Relaxed structures from a DFT study of a neutral In atom on Si's site in clean Si(001)-2×1

They can include metastable forms and reference structures, such as a clean host or a free molecule. Learned potentials proposed many of the starting structures, and made any amorphous part.

A slab (H32InSi223, net moment 1 μB), relaxed in r2SCAN+rVV10 with the first 64 atoms held:
256
Lattice="15.3748 0 0 0 15.3748 0 0 0 32.5" pbc="T T F"
H 1.133 1.922 6
H 2.711 1.922 6
H 4.977 1.922 6
H 6.554 1.922 6
H 8.82 1.922 6
H 10.398 1.922 6
H 12.664 1.922 6
H 14.242 1.922 6
H 1.133 5.766 6
H 2.711 5.766 6
H 4.977 5.766 6
H 6.554 5.766 6
H 8.82 5.766 6
H 10.398 5.766 6
H 12.664 5.766 6
H 14.242 5.766 6
H 1.133 9.609 6
H 2.711 9.609 6
H 4.977 9.609 6
H 6.554 9.609 6
H 8.82 9.609 6
H 10.398 9.609 6
H 12.664 9.609 6
H 14.242 9.609 6
H 1.133 13.453 6
H 2.711 13.453 6
H 4.977 13.453 6
H 6.554 13.453 6
H 8.82 13.453 6
H 10.398 13.453 6
H 12.664 13.453 6
H 14.242 13.453 6
Si 0 1.922 6.968
Si 3.844 1.922 6.968
Si 7.687 1.922 6.968
Si 11.531 1.922 6.968
Si 0 5.766 6.968
Si 3.844 5.766 6.968
Si 7.687 5.766 6.968
Si 11.531 5.766 6.968
Si 0 9.609 6.968
Si 3.844 9.609 6.968
Si 7.687 9.609 6.968
Si 11.531 9.609 6.968
Si 0 13.453 6.968
Si 3.844 13.453 6.968
Si 7.687 13.453 6.968
Si 11.531 13.453 6.968
Si 0 0 8.327
Si 3.844 0 8.327
Si 7.687 0 8.327
Si 11.531 0 8.327
Si 0 3.844 8.327
Si 3.844 3.844 8.327
Si 7.687 3.844 8.327
Si 11.531 3.844 8.327
Si 0 7.687 8.327
Si 3.844 7.687 8.327
Si 7.687 7.687 8.327
Si 11.531 7.687 8.327
Si 0 11.531 8.327
Si 3.844 11.531 8.327
Si 7.687 11.531 8.327
Si 11.531 11.531 8.327
Si 1.922 0 9.681
Si 5.765 0 9.687
Si 9.609 0 9.681
Si 13.453 0 9.681
Si 1.922 3.844 9.681
Si 5.765 3.844 9.688
Si 9.609 3.843 9.682
Si 13.453 3.843 9.688
Si 1.922 7.687 9.681
Si 5.765 7.687 9.688
Si 9.609 7.687 9.682
Si 13.453 7.687 9.687
Si 1.922 11.531 9.681
Si 5.766 11.531 9.688
Si 9.61 11.532 9.682
Si 13.453 11.531 9.688
Si 1.923 1.921 11.037
Si 5.765 1.921 11.049
Si 9.608 1.92 11.038
Si 13.453 1.917 11.043
Si 1.923 5.765 11.037
Si 9.609 5.765 11.038
Si 13.453 5.766 11.048
Si 1.923 9.609 11.037
Si 9.609 9.61 11.038
Si 13.453 9.609 11.049
Si 1.923 13.454 11.037
Si 5.765 13.454 11.049
Si 9.609 13.455 11.038
Si 13.453 13.458 11.043
Si 5.765 5.766 11.05
Si 5.765 9.609 11.05
Si 0.005 1.916 12.396
Si 3.837 1.921 12.403
Si 7.692 1.92 12.403
Si 11.528 1.916 12.398
Si 0.007 5.765 12.401
Si 3.836 5.766 12.404
Si 7.694 5.765 12.404
Si 11.525 5.766 12.402
Si 0.008 9.609 12.401
Si 3.836 9.609 12.404
Si 7.694 9.609 12.404
Si 11.525 9.61 12.402
Si 0.005 13.458 12.396
Si 3.837 13.454 12.403
Si 7.693 13.454 12.403
Si 11.528 13.459 12.398
Si 0.019 -0.001 13.764
Si 3.837 0 13.766
Si 7.699 0 13.766
Si 11.524 0 13.767
Si 0.002 3.835 13.751
Si 3.829 3.843 13.761
Si 7.693 3.842 13.762
Si 11.522 3.837 13.752
Si 0.017 7.687 13.761
Si 3.836 7.688 13.765
Si 7.702 7.687 13.763
Si 11.524 7.688 13.763
Si 0.002 11.539 13.751
Si 3.829 11.533 13.761
Si 7.693 11.532 13.762
Si 11.522 11.539 13.752
Si 5.767 0 15.107
Si 9.61 0 15.148
Si 13.463 0 15.1
Si 1.907 3.832 15.13
Si 5.76 3.847 15.101
Si 9.614 3.834 15.13
Si 13.448 3.844 15.094
Si 1.926 7.687 15.148
Si 5.77 7.687 15.1
Si 9.614 7.688 15.146
Si 13.46 7.687 15.097
Si 1.907 11.542 15.13
Si 5.76 11.528 15.101
Si 9.614 11.542 15.13
Si 13.449 11.531 15.095
Si 1.93 0 15.154
Si 13.456 1.925 16.447
Si 13.453 5.765 16.448
Si 13.453 9.609 16.448
Si 13.457 13.45 16.448
Si 1.929 1.925 16.522
Si 5.765 1.927 16.454
Si 9.603 1.923 16.515
Si 1.912 5.745 16.495
Si 9.617 5.748 16.495
Si 5.766 5.767 16.453
Si 1.912 9.629 16.496
Si 5.766 9.608 16.452
Si 9.617 9.627 16.495
Si 1.929 13.449 16.522
Si 5.764 13.448 16.454
Si 9.603 13.452 16.515
Si 11.565 1.922 17.833
Si 15.345 1.928 17.842
Si 3.855 5.756 17.817
Si 7.673 5.76 17.822
Si 11.565 5.769 17.837
Si 15.34 5.768 17.841
Si 3.856 9.618 17.818
Si 7.674 9.617 17.822
Si 11.565 9.606 17.837
Si 15.34 9.607 17.841
Si 15.345 13.448 17.843
Si 11.565 13.452 17.833
Si 3.884 1.93 17.86
Si 7.648 1.927 17.851
Si 3.884 13.444 17.86
Si 7.648 13.449 17.851
Si 3.778 7.687 19.119
Si 7.694 7.688 19.131
Si 3.891 0 19.215
Si 7.606 0.001 19.208
Si 11.557 0 19.189
Si 15.301 0 19.192
Si 11.603 3.844 19.19
Si 3.937 3.86 19.22
Si 7.653 3.852 19.209
Si 15.348 3.852 19.209
Si 11.562 7.687 19.208
Si 15.275 7.687 19.21
Si 3.937 11.514 19.22
Si 7.652 11.524 19.209
Si 11.602 11.531 19.189
Si 15.348 11.522 19.21
Si 1.897 0 20.439
Si 9.582 0 20.443
Si 9.638 3.847 20.444
Si 1.871 7.686 20.43
Si 9.59 7.688 20.446
Si 9.638 11.528 20.444
Si 1.96 3.845 20.459
Si 1.96 11.527 20.46
Si 13.422 0 20.647
Si 5.746 0 20.701
Si 5.806 3.817 20.709
Si 13.473 3.835 20.657
Si 13.413 7.687 20.661
Si 13.473 11.541 20.657
Si 5.806 11.559 20.709
In 5.717 7.688 20.753
Si 1.922 1.918 21.783
Si 9.618 1.924 21.771
Si 1.954 5.784 21.798
Si 9.59 5.763 21.788
Si 1.953 9.588 21.8
Si 9.59 9.613 21.788
Si 1.923 13.456 21.782
Si 9.619 13.451 21.772
Si 13.405 5.759 22.05
Si 13.403 9.616 22.049
Si 5.783 1.907 22.098
Si 13.446 1.911 22.053
Si 5.784 13.468 22.098
Si 13.446 13.465 22.053
Si 5.797 5.613 22.229
Si 5.797 9.762 22.231
Si 0.088 1.788 23.302
Si 7.827 1.825 23.338
Si 3.735 2.02 23.335
Si 11.435 2.023 23.309
Si 11.405 5.646 23.329
Si 0.058 5.778 23.276
Si 0.055 9.597 23.277
Si 11.404 9.729 23.329
Si 3.735 13.36 23.334
Si 11.436 13.352 23.311
Si 0.089 13.588 23.301
Si 7.828 13.55 23.339
Si 3.758 5.587 23.387
Si 7.824 5.818 23.404
Si 7.825 9.557 23.404
Si 3.759 9.791 23.389
Si 2.823 0.003 24.053
Si 10.554 0 24.056
Si 0.956 3.787 24.083
Si 8.761 3.82 24.131
Si 3.042 7.689 24.076
Si 10.551 7.688 24.076
Si 0.956 11.588 24.081
Si 8.761 11.555 24.131
Si 0.751 7.688 24.429
Si 0.602 0 24.789
Si 8.34 0.001 24.783
Si 3.155 3.799 24.821
Si 10.992 3.818 24.805
Si 8.34 7.688 24.795
Si 3.154 11.581 24.819
Si 10.993 11.557 24.807

A slab (H32InSi223, net moment 1 μB), relaxed in r2SCAN+rVV10 with the first 64 atoms held:
256
Lattice="15.3748 0 0 0 15.3748 0 0 0 32.5" pbc="T T F"
H 1.133 1.922 6
H 2.711 1.922 6
H 4.977 1.922 6
H 6.554 1.922 6
H 8.82 1.922 6
H 10.398 1.922 6
H 12.664 1.922 6
H 14.242 1.922 6
H 1.133 5.766 6
H 2.711 5.766 6
H 4.977 5.766 6
H 6.554 5.766 6
H 8.82 5.766 6
H 10.398 5.766 6
H 12.664 5.766 6
H 14.242 5.766 6
H 1.133 9.609 6
H 2.711 9.609 6
H 4.977 9.609 6
H 6.554 9.609 6
H 8.82 9.609 6
H 10.398 9.609 6
H 12.664 9.609 6
H 14.242 9.609 6
H 1.133 13.453 6
H 2.711 13.453 6
H 4.977 13.453 6
H 6.554 13.453 6
H 8.82 13.453 6
H 10.398 13.453 6
H 12.664 13.453 6
H 14.242 13.453 6
Si 0 1.922 6.968
Si 3.844 1.922 6.968
Si 7.687 1.922 6.968
Si 11.531 1.922 6.968
Si 0 5.766 6.968
Si 3.844 5.766 6.968
Si 7.687 5.766 6.968
Si 11.531 5.766 6.968
Si 0 9.609 6.968
Si 3.844 9.609 6.968
Si 7.687 9.609 6.968
Si 11.531 9.609 6.968
Si 0 13.453 6.968
Si 3.844 13.453 6.968
Si 7.687 13.453 6.968
Si 11.531 13.453 6.968
Si 0 0 8.327
Si 3.844 0 8.327
Si 7.687 0 8.327
Si 11.531 0 8.327
Si 0 3.844 8.327
Si 3.844 3.844 8.327
Si 7.687 3.844 8.327
Si 11.531 3.844 8.327
Si 0 7.687 8.327
Si 3.844 7.687 8.327
Si 7.687 7.687 8.327
Si 11.531 7.687 8.327
Si 0 11.531 8.327
Si 3.844 11.531 8.327
Si 7.687 11.531 8.327
Si 11.531 11.531 8.327
Si 1.922 0 9.681
Si 5.767 0 9.69
Si 9.61 0 9.682
Si 13.451 0 9.689
Si 1.922 3.844 9.68
Si 5.766 3.844 9.688
Si 9.609 3.844 9.681
Si 13.452 3.844 9.689
Si 1.922 7.687 9.677
Si 5.766 7.687 9.687
Si 9.61 7.687 9.68
Si 13.452 7.687 9.687
Si 1.922 11.531 9.68
Si 5.766 11.531 9.688
Si 9.609 11.531 9.681
Si 13.452 11.531 9.689
Si 1.922 1.922 11.036
Si 9.61 1.923 11.038
Si 1.922 5.767 11.032
Si 5.768 5.766 11.048
Si 9.609 5.767 11.035
Si 13.45 5.767 11.048
Si 1.922 9.608 11.032
Si 5.768 9.608 11.048
Si 9.609 9.608 11.035
Si 13.45 9.608 11.048
Si 1.922 13.453 11.036
Si 9.609 13.452 11.038
Si 5.769 1.922 11.052
Si 13.45 1.922 11.052
Si 5.769 13.452 11.052
Si 13.45 13.453 11.052
Si 0.006 1.922 12.4
Si 3.837 1.922 12.4
Si 7.699 1.924 12.407
Si 11.52 1.925 12.407
Si 0.007 5.768 12.395
Si 3.836 5.769 12.395
Si 7.697 5.768 12.402
Si 11.521 5.768 12.402
Si 0.007 9.606 12.395
Si 3.836 9.606 12.395
Si 7.697 9.606 12.402
Si 11.521 9.607 12.402
Si 11.52 13.45 12.407
Si 0.006 13.452 12.4
Si 3.837 13.453 12.4
Si 7.699 13.45 12.407
Si 0.011 0 13.76
Si 3.83 0 13.76
Si 7.699 0 13.764
Si 11.514 0 13.763
Si 0.011 3.848 13.753
Si 3.834 3.849 13.752
Si 7.708 3.85 13.765
Si 11.517 3.851 13.766
Si 0.009 7.687 13.757
Si 3.832 7.688 13.758
Si 7.699 7.687 13.766
Si 11.513 7.688 13.765
Si 0.011 11.526 13.753
Si 3.834 11.527 13.752
Si 7.708 11.524 13.765
Si 11.517 11.524 13.766
Si 1.92 0 15.147
Si 5.763 0 15.096
Si 13.45 0 15.091
Si 1.923 3.846 15.13
Si 5.768 3.855 15.085
Si 13.456 3.854 15.092
Si 1.92 7.687 15.138
Si 5.763 7.687 15.097
Si 13.45 7.687 15.092
Si 1.923 11.529 15.13
Si 5.768 11.521 15.085
Si 13.456 11.52 15.092
Si 9.606 0 15.153
Si 9.613 3.861 15.162
Si 9.606 7.687 15.157
Si 9.613 11.514 15.162
Si 5.761 1.936 16.428
Si 13.458 1.929 16.43
Si 5.771 5.768 16.447
Si 13.448 5.774 16.448
Si 5.77 9.607 16.447
Si 13.448 9.6 16.449
Si 5.761 13.439 16.428
Si 13.458 13.445 16.43
Si 1.921 1.932 16.506
Si 9.61 1.931 16.517
Si 1.921 5.762 16.501
Si 9.61 5.783 16.549
Si 1.921 9.613 16.501
Si 9.61 9.592 16.549
Si 1.921 13.443 16.506
Si 9.61 13.444 16.517
Si 3.88 1.937 17.826
Si 7.639 1.944 17.824
Si 11.58 1.936 17.826
Si 15.338 1.93 17.829
Si 3.876 5.761 17.826
Si 15.343 5.767 17.829
Si 3.876 9.614 17.826
Si 15.342 9.608 17.829
Si 3.88 13.438 17.826
Si 7.639 13.432 17.824
Si 11.579 13.438 17.826
Si 15.338 13.445 17.829
Si 7.642 5.786 17.869
Si 11.577 5.791 17.87
Si 7.642 9.591 17.869
Si 11.576 9.582 17.87
Si 7.615 0.001 19.138
Si 3.902 0 19.156
Si 11.625 -0.001 19.156
Si 15.342 0 19.173
Si 3.885 3.853 19.202
Si 7.61 3.858 19.211
Si 11.59 3.858 19.199
Si 15.299 3.853 19.191
Si 0.002 7.687 19.185
Si 3.876 7.687 19.169
Si 3.886 11.522 19.202
Si 7.61 11.518 19.211
Si 11.589 11.516 19.199
Si 15.299 11.522 19.191
Si 7.542 7.688 19.259
Si 11.705 7.686 19.273
Si 9.613 0 20.317
Si 1.946 0 20.417
Si 1.896 3.846 20.434
Si 9.603 3.781 20.417
Si 1.95 7.687 20.436
Si 1.896 11.53 20.433
Si 9.603 11.595 20.418
Si 5.761 0 20.613
Si 13.488 0 20.639
Si 5.746 3.855 20.687
Si 13.439 3.852 20.676
Si 5.682 7.688 20.662
Si 13.573 7.688 20.682
Si 5.746 11.519 20.686
Si 13.439 11.524 20.676
In 9.618 7.687 20.774
Si 9.628 1.842 21.67
Si 9.627 13.533 21.67
Si 1.918 1.918 21.757
Si 1.926 5.766 21.768
Si 1.926 9.609 21.767
Si 1.918 13.457 21.758
Si 5.74 1.901 22.031
Si 13.456 1.915 22.043
Si 5.739 13.473 22.031
Si 13.455 13.461 22.044
Si 5.732 5.789 22.085
Si 13.493 5.777 22.086
Si 5.732 9.586 22.086
Si 13.492 9.599 22.086
Si 9.618 5.284 22.197
Si 9.617 10.091 22.197
Si 11.398 1.778 23.211
Si 7.811 1.863 23.168
Si 7.811 13.511 23.167
Si 11.397 13.598 23.211
Si 3.728 1.804 23.301
Si 0.103 2.021 23.298
Si 0.135 5.654 23.328
Si 3.716 5.879 23.332
Si 3.716 9.497 23.331
Si 0.135 9.718 23.327
Si 0.103 13.352 23.298
Si 3.728 13.572 23.302
Si 7.679 6.012 23.456
Si 11.556 5.994 23.47
Si 7.679 9.364 23.457
Si 11.555 9.382 23.469
Si 0.989 -0.001 24.041
Si 2.855 3.834 24.047
Si 10.782 3.904 24.048
Si 2.854 11.542 24.047
Si 10.782 11.472 24.047
Si 8.465 3.937 24.076
Si 1.004 7.686 24.072
Si 8.465 11.438 24.077
Si 8.604 0 24.394
Si 3.21 0.001 24.772
Si 10.976 0 24.787
Si 0.637 3.825 24.765
Si 3.22 7.689 24.8
Si 0.636 11.548 24.765
Si 8.381 7.687 24.927
Si 10.857 7.688 24.929

A slab (H32InSi223, net moment 1 μB), relaxed in r2SCAN+rVV10 with the first 64 atoms held:
256
Lattice="15.3748 0 0 0 15.3748 0 0 0 32.5" pbc="T T F"
H 1.133 1.922 6
H 2.711 1.922 6
H 4.977 1.922 6
H 6.554 1.922 6
H 8.82 1.922 6
H 10.398 1.922 6
H 12.664 1.922 6
H 14.242 1.922 6
H 1.133 5.766 6
H 2.711 5.766 6
H 4.977 5.766 6
H 6.554 5.766 6
H 8.82 5.766 6
H 10.398 5.766 6
H 12.664 5.766 6
H 14.242 5.766 6
H 1.133 9.609 6
H 2.711 9.609 6
H 4.977 9.609 6
H 6.554 9.609 6
H 8.82 9.609 6
H 10.398 9.609 6
H 12.664 9.609 6
H 14.242 9.609 6
H 1.133 13.453 6
H 2.711 13.453 6
H 4.977 13.453 6
H 6.554 13.453 6
H 8.82 13.453 6
H 10.398 13.453 6
H 12.664 13.453 6
H 14.242 13.453 6
Si 0 1.922 6.968
Si 3.844 1.922 6.968
Si 7.687 1.922 6.968
Si 11.531 1.922 6.968
Si 0 5.766 6.968
Si 3.844 5.766 6.968
Si 7.687 5.766 6.968
Si 11.531 5.766 6.968
Si 0 9.609 6.968
Si 3.844 9.609 6.968
Si 7.687 9.609 6.968
Si 11.531 9.609 6.968
Si 0 13.453 6.968
Si 3.844 13.453 6.968
Si 7.687 13.453 6.968
Si 11.531 13.453 6.968
Si 0 0 8.327
Si 3.844 0 8.327
Si 7.687 0 8.327
Si 11.531 0 8.327
Si 0 3.844 8.327
Si 3.844 3.844 8.327
Si 7.687 3.844 8.327
Si 11.531 3.844 8.327
Si 0 7.687 8.327
Si 3.844 7.687 8.327
Si 7.687 7.687 8.327
Si 11.531 7.687 8.327
Si 0 11.531 8.327
Si 3.844 11.531 8.327
Si 7.687 11.531 8.327
Si 11.531 11.531 8.327
Si 5.767 0 9.689
Si 9.609 -0.001 9.681
Si 13.452 0 9.689
Si 1.922 3.843 9.681
Si 5.766 3.844 9.689
Si 9.61 3.844 9.681
Si 13.453 3.844 9.689
Si 1.922 7.687 9.678
Si 5.766 7.688 9.688
Si 9.609 7.688 9.68
Si 13.452 7.688 9.688
Si 1.922 11.532 9.679
Si 5.766 11.532 9.688
Si 9.61 11.531 9.681
Si 13.453 11.532 9.688
Si 1.921 15.371 9.678
Si 1.921 1.916 11.03
Si 9.609 1.921 11.036
Si 1.922 5.768 11.034
Si 5.767 5.767 11.05
Si 9.609 5.767 11.037
Si 1.922 9.609 11.031
Si 5.768 9.61 11.049
Si 9.609 9.609 11.035
Si 13.451 9.61 11.049
Si 1.922 13.452 11.037
Si 9.609 13.452 11.038
Si 5.767 1.922 11.051
Si 13.451 1.922 11.051
Si 13.452 5.767 11.05
Si 5.769 13.453 11.051
Si 13.45 13.453 11.052
Si 0.01 1.918 12.397
Si 3.832 1.917 12.395
Si 7.698 1.922 12.404
Si 11.52 1.922 12.405
Si 0.008 5.769 12.4
Si 3.836 5.77 12.4
Si 7.696 5.768 12.403
Si 11.522 5.769 12.404
Si 0.009 9.61 12.396
Si 3.835 9.611 12.395
Si 7.697 9.609 12.402
Si 11.522 9.609 12.402
Si 7.698 13.449 12.407
Si 0.006 13.453 12.402
Si 3.837 13.454 12.4
Si 11.52 13.45 12.407
Si 0.016 3.842 13.749
Si 3.821 3.84 13.746
Si 0.015 0 13.762
Si 3.835 0 13.761
Si 7.706 -0.001 13.764
Si 11.52 0 13.765
Si 7.698 3.846 13.763
Si 11.512 3.847 13.762
Si 0.015 7.693 13.759
Si 3.835 7.694 13.758
Si 7.705 7.689 13.764
Si 11.521 7.691 13.766
Si 0.008 11.529 13.757
Si 3.832 11.53 13.755
Si 7.701 11.526 13.768
Si 11.511 11.526 13.767
Si 1.926 0.006 15.147
Si 5.749 3.834 15.076
Si 13.457 3.84 15.075
Si 1.919 3.854 15.141
Si 1.926 7.7 15.142
Si 5.769 7.693 15.093
Si 13.458 7.694 15.095
Si 1.921 11.539 15.134
Si 5.762 11.522 15.093
Si 13.448 11.522 15.091
Si 5.771 15.369 15.095
Si 13.456 15.369 15.098
Si 9.604 3.854 15.156
Si 9.612 7.691 15.154
Si 9.605 11.515 15.164
Si 9.613 15.371 15.154
Si 5.763 1.92 16.435
Si 13.457 1.927 16.432
Si 5.746 5.755 16.414
Si 13.464 5.758 16.419
Si 5.768 13.442 16.439
Si 13.456 13.439 16.439
Si 1.925 1.935 16.512
Si 9.608 1.926 16.518
Si 1.922 5.779 16.51
Si 9.606 5.778 16.532
Si 1.924 9.627 16.509
Si 5.776 9.607 16.456
Si 13.443 9.61 16.457
Si 9.611 13.444 16.522
Si 1.926 13.455 16.51
Si 9.609 9.594 16.551
Si 3.885 1.936 17.837
Si 7.643 1.916 17.836
Si 11.575 1.925 17.83
Si 15.338 1.94 17.831
Si 3.88 5.788 17.833
Si 7.611 5.762 17.814
Si 11.596 5.772 17.822
Si 15.336 5.79 17.83
Si 3.88 9.627 17.835
Si 15.342 9.636 17.832
Si 7.648 13.427 17.84
Si 11.576 13.423 17.838
Si 3.885 13.456 17.833
Si 15.341 13.455 17.831
Si 7.648 9.582 17.88
Si 11.569 9.585 17.879
Si 3.883 0.007 19.185
Si 15.31 0.009 19.174
Si 3.925 3.868 19.188
Si 7.625 3.853 19.179
Si 11.628 3.86 19.182
Si 15.346 3.87 19.185
Si 7.475 7.631 19.202
Si 11.669 7.643 19.219
Si 3.844 7.713 19.198
Si 15.32 7.72 19.186
Si 3.929 11.542 19.202
Si 7.659 11.517 19.229
Si 11.601 11.514 19.232
Si 15.339 11.546 19.21
Si 7.607 15.358 19.181
Si 11.592 15.364 19.164
Si 1.901 0.007 20.425
Si 9.63 3.758 20.372
Si 1.952 3.86 20.429
Si 1.886 7.708 20.436
Si 1.956 11.544 20.441
Si 9.607 15.303 20.378
Si 9.632 11.522 20.492
Si 13.446 0.006 20.64
In 9.554 7.626 20.635
Si 5.738 0.003 20.657
Si 5.786 3.876 20.673
Si 13.489 3.88 20.66
Si 5.662 7.73 20.684
Si 13.495 7.749 20.671
Si 5.792 11.55 20.687
Si 13.481 11.554 20.692
Si 9.593 1.833 21.658
Si 1.929 1.933 21.753
Si 1.92 5.782 21.761
Si 1.917 9.624 21.778
Si 1.93 13.469 21.771
Si 9.628 13.463 21.771
Si 5.75 1.935 22.038
Si 13.505 1.939 22.016
Si 13.517 5.824 22.044
Si 9.621 9.763 22.022
Si 5.723 5.814 22.072
Si 5.766 9.648 22.112
Si 13.433 9.654 22.122
Si 5.776 13.474 22.083
Si 13.455 13.491 22.077
Si 9.579 5.229 22.165
Si 7.816 1.858 23.19
Si 11.438 2.01 23.152
Si 0.128 1.829 23.304
Si 3.735 2.043 23.302
Si 3.709 5.682 23.32
Si 0.133 5.906 23.332
Si 11.533 6.036 23.332
Si 0.107 9.532 23.325
Si 3.724 9.745 23.331
Si 3.741 13.364 23.322
Si 11.431 13.411 23.332
Si 0.115 13.589 23.312
Si 7.825 13.59 23.292
Si 7.684 6.088 23.406
Si 7.736 9.606 23.482
Si 11.461 9.877 23.468
Si 2.853 0.017 24.048
Si 10.502 0.059 24.006
Si 0.996 3.863 24.046
Si 8.403 3.986 24.037
Si 10.712 4.024 24.132
Si 2.841 7.718 24.064
Si 0.987 11.561 24.06
Si 8.703 11.587 24.138
Si 10.648 7.89 24.392
Si 8.293 0.085 24.726
Si 0.632 0.023 24.776
Si 3.214 3.854 24.766
Si 0.624 7.722 24.791
Si 3.203 11.559 24.783
Si 8.319 7.797 24.895
Si 10.96 11.699 24.93
